Relaxed structures: BiTeCl on MgAl2S4

In the stack, the two sheets are strained by up to about 3% to share a cell.

The stack (Al8Bi3Cl3Mg4S16Te3), relaxed in r2SCAN+rVV10:
37
Lattice="7.3566 0 0 -3.6783 6.371 0 0 0 29.7336" pbc="T T F"
S 0 0 7
S 3.678 0 7
S -1.839 3.185 7
S 1.839 3.185 7
Al 0 2.124 7.956
Al 3.678 2.124 7.957
Al -1.839 5.309 7.956
Al 1.839 5.309 7.956
S 0 2.123 10.109
S 3.678 2.124 10.11
S -1.839 5.309 10.109
S 1.839 5.309 10.109
Mg 0 0 11.498
Mg 3.678 0 11.498
Mg -1.839 3.185 11.499
Mg 1.839 3.185 11.499
S 1.839 1.061 12.88
S 5.518 1.062 12.879
S 0 4.247 12.879
S 3.677 4.248 12.881
Al 1.839 1.062 15.035
Al 5.519 1.063 15.034
Al 0 4.246 15.033
Al 3.677 4.248 15.036
S 0.001 0.001 15.997
S 1.836 3.182 15.992
S 5.513 3.19 15.988
S 0.007 6.369 15.98
Cl -0.911 2.288 19.348
Cl 2.765 4.422 19.343
Cl 2.752 0.172 19.356
Bi 0.31 0.17 20.962
Bi 3.988 2.294 20.967
Bi 0.31 4.417 20.968
Te 5.213 0.17 22.733
Te 1.537 2.295 22.733
Te -2.141 4.416 22.733
